Relaxed structures: Fm-3m Pd(110) on Pbam Pb3O4(100)

6 cells of Pd(110) on 2 of Pb3O4(100), with [1-1-1] along [001]; the film is strained by +3.5% and +1.9% in the plane and −2.1% along its normal. The learned potential PET-MAD placed the film on the substrate, for up to three pairs of terminations. DFT then relaxed up to 6 Å on each side of the interface, with the rest of the substrate held and the rest of the film rigid, and the same atoms of each slab alone.

The interface (O56Pb42Pd54), relaxed in r2SCAN+rVV10:
152
Lattice="6.878 0 0 0 9.8833 0 0 0 48" pbc="T T F"
O 1.724 1.006 6.703
O 5.163 1.006 6.703
O 0.002 8.006 6.735
O 3.441 8.006 6.735
Pb 0.003 0.054 7.62
Pb 3.442 0.054 7.62
Pb 1.721 6.942 7.715
Pb 5.16 6.942 7.715
Pb 1.721 3.101 7.754
Pb 5.16 3.101 7.754
O 0.003 1.98 8.755
O 3.442 1.98 8.755
O 1.72 8.987 8.797
O 5.159 8.987 8.797
O 1.72 4.048 9.996
O 5.159 4.048 9.996
O 3.436 6.847 10.084
O 6.875 6.847 10.084
Pb 1.723 1.833 11.08
Pb 5.162 1.833 11.08
Pb 0 4.949 11.111
Pb 3.439 4.949 11.111
Pb 1.717 8.053 11.114
Pb 5.156 8.053 11.114
O 0 3.029 12.114
O 3.439 3.029 12.114
O 1.72 5.833 12.211
O 5.159 5.833 12.211
O 1.72 0.891 13.399
O 5.159 0.891 13.399
O 0 7.971 13.497
O 3.439 7.971 13.497
Pb 0 0 14.507
Pb 3.439 0 14.507
Pb 1.72 3.094 14.454
Pb 5.159 3.094 14.454
Pb 1.72 6.789 14.56
Pb 5.159 6.789 14.56
O 0 1.912 15.518
O 3.439 1.912 15.518
O 1.72 8.992 15.615
O 5.159 8.992 15.615
O 1.72 4.051 16.803
O 5.159 4.051 16.803
O 0 6.854 16.901
O 3.439 6.854 16.901
Pb 1.72 1.848 17.858
Pb 5.159 1.848 17.858
Pb 0 4.942 17.911
Pb 3.439 4.942 17.911
Pb 1.72 8.036 17.964
Pb 5.159 8.036 17.964
O 0 3.029 18.922
O 3.439 3.029 18.922
O 1.72 5.833 19.019
O 5.159 5.833 19.019
O 1.72 0.891 20.207
O 5.159 0.891 20.207
O 0 7.971 20.305
O 3.439 7.971 20.305
Pb 0 0 21.315
Pb 3.439 0 21.315
Pb 1.72 3.094 21.262
Pb 5.159 3.094 21.262
Pb 1.72 6.789 21.368
Pb 5.159 6.789 21.368
O 0 1.912 22.326
O 3.439 1.912 22.326
O 1.72 8.992 22.423
O 5.159 8.992 22.423
O 1.72 4.051 23.612
O 5.159 4.051 23.612
O 0 6.854 23.709
O 3.439 6.854 23.709
Pb 1.718 1.84 24.487
Pb 5.149 1.854 24.688
Pb 3.448 4.937 24.728
Pb 6.869 4.937 24.721
Pb 1.719 8.015 24.738
Pb 5.154 7.973 24.863
O 0.032 3.013 25.7
O 3.396 3.031 25.738
O 1.72 5.792 25.844
O 5.163 5.78 25.873
O 1.711 0.907 26.819
O 5.156 0.899 26.902
O 6.872 7.824 27.105
O 3.476 7.877 27.08
Pb 1.681 3.102 27.746
Pb 3.427 0.018 27.911
Pb 0.023 9.837 27.897
Pb 1.753 6.727 28.146
Pb 5.136 3.148 28.297
Pb 5.182 6.808 28.432
O 0.028 1.863 28.91
O 3.356 1.961 28.942
O 1.776 9.017 29.039
O 5.169 9.044 29.041
Pd 4.897 4.738 30.595
Pd 0.276 6.388 30.629
Pd 2.664 3.015 30.72
Pd 2.522 8.07 30.79
Pd 0.317 1.5 30.905
Pd 4.894 9.645 30.959
Pd 2.602 5.547 31.932
Pd 4.899 2.318 32.034
Pd 0.324 3.97 31.961
Pd 4.882 7.168 31.974
Pd 2.597 0.625 32.087
Pd 0.305 8.841 32.073
Pd 0.309 1.464 33.433
Pd 2.595 3.119 33.38
Pd 4.897 4.767 33.354
Pd 0.33 6.388 33.369
Pd 2.633 8.023 33.409
Pd 4.901 9.719 33.467
Pd 4.895 2.313 34.743
Pd 0.31 3.946 34.708
Pd 2.618 5.573 34.701
Pd 4.921 7.217 34.718
Pd 2.605 0.646 34.764
Pd 0.331 8.86 34.755
Pd 0.323 1.466 36.093
Pd 2.615 3.114 36.093
Pd 4.908 4.761 36.093
Pd 0.323 6.408 36.093
Pd 2.615 8.055 36.093
Pd 4.908 9.702 36.093
Pd 2.616 0.643 37.406
Pd 4.909 2.29 37.406
Pd 0.324 3.938 37.406
Pd 2.616 5.585 37.406
Pd 4.909 7.232 37.406
Pd 0.324 8.879 37.406
Pd 0.329 1.471 38.738
Pd 2.621 3.118 38.738
Pd 4.914 4.765 38.738
Pd 0.329 6.412 38.738
Pd 2.621 8.059 38.738
Pd 4.914 9.707 38.738
Pd 2.621 0.643 40.135
Pd 4.913 2.291 40.135
Pd 0.328 3.938 40.135
Pd 2.621 5.585 40.135
Pd 4.913 7.232 40.135
Pd 0.328 8.879 40.135
Pd 0.327 1.464 41.34
Pd 2.62 3.111 41.34
Pd 4.913 4.758 41.34
Pd 0.327 6.405 41.34
Pd 2.62 8.053 41.34
Pd 4.913 9.7 41.34

The strained slab of Fm-3m Pd(110) alone (Pd54), relaxed in r2SCAN+rVV10:
54
Lattice="6.878 0 0 0 9.8833 0 0 0 24" pbc="T T F"
Pd 0.319 1.466 6.757
Pd 2.612 3.113 6.757
Pd 4.905 4.76 6.757
Pd 0.319 6.407 6.757
Pd 2.612 8.055 6.757
Pd 4.905 9.702 6.757
Pd 2.611 0.642 7.919
Pd 4.904 2.289 7.919
Pd 0.319 3.937 7.919
Pd 2.611 5.584 7.919
Pd 4.904 7.231 7.919
Pd 0.319 8.878 7.919
Pd 0.317 1.466 9.351
Pd 2.61 3.113 9.351
Pd 4.902 4.76 9.351
Pd 0.317 6.407 9.351
Pd 2.61 8.055 9.351
Pd 4.902 9.702 9.351
Pd 2.608 0.641 10.654
Pd 4.901 2.289 10.654
Pd 0.316 3.936 10.654
Pd 2.608 5.583 10.654
Pd 4.901 7.23 10.654
Pd 0.316 8.877 10.654
Pd 0.315 1.465 12.01
Pd 2.608 3.112 12.01
Pd 4.901 4.76 12.01
Pd 0.315 6.407 12.01
Pd 2.608 8.054 12.01
Pd 4.901 9.701 12.01
Pd 2.609 0.642 13.323
Pd 4.902 2.289 13.323
Pd 0.316 3.936 13.323
Pd 2.609 5.583 13.323
Pd 4.902 7.231 13.323
Pd 0.316 8.878 13.323
Pd 0.322 1.469 14.654
Pd 2.614 3.117 14.654
Pd 4.907 4.764 14.654
Pd 0.322 6.411 14.654
Pd 2.614 8.058 14.654
Pd 4.907 9.706 14.654
Pd 2.614 0.642 16.051
Pd 4.906 2.289 16.051
Pd 0.321 3.937 16.051
Pd 2.614 5.584 16.051
Pd 4.906 7.231 16.051
Pd 0.321 8.878 16.051
Pd 0.32 1.463 17.257
Pd 2.613 3.11 17.257
Pd 4.906 4.757 17.257
Pd 0.32 6.404 17.257
Pd 2.613 8.051 17.257
Pd 4.906 9.699 17.257
